Relaxed crystal structures

Ba2NiMoO6 (Fm-3m), relaxed in HSE06:
{"group": "Fm-3m", "cell": {"a": 8.042}, "sites": [["Ba", "8c", 0.25, 0.25, 0.25], ["Ni", "4a", 0, 0, 0], ["Mo", "4b", 0.5, 0.5, 0.5], ["O", "24e", 0.2624, 0, 0]]}

Ba2InOsO6 (Fm-3m), relaxed in HSE06:
{"group": "Fm-3m", "cell": {"a": 8.213}, "sites": [["Ba", "8c", 0.25, 0.25, 0.25], ["In", "4a", 0, 0, 0], ["Os", "4b", 0.5, 0.5, 0.5], ["O", "24e", 0.2614, 0, 0]]}

Ba2FeUO6 (Fm-3m), relaxed in r2SCAN:
{"group": "Fm-3m", "cell": {"a": 8.369}, "sites": [["Ba", "8c", 0.25, 0.25, 0.25], ["Fe", "4a", 0, 0, 0], ["U", "4b", 0.5, 0.5, 0.5], ["O", "24e", 0.2436, 0, 0]]}
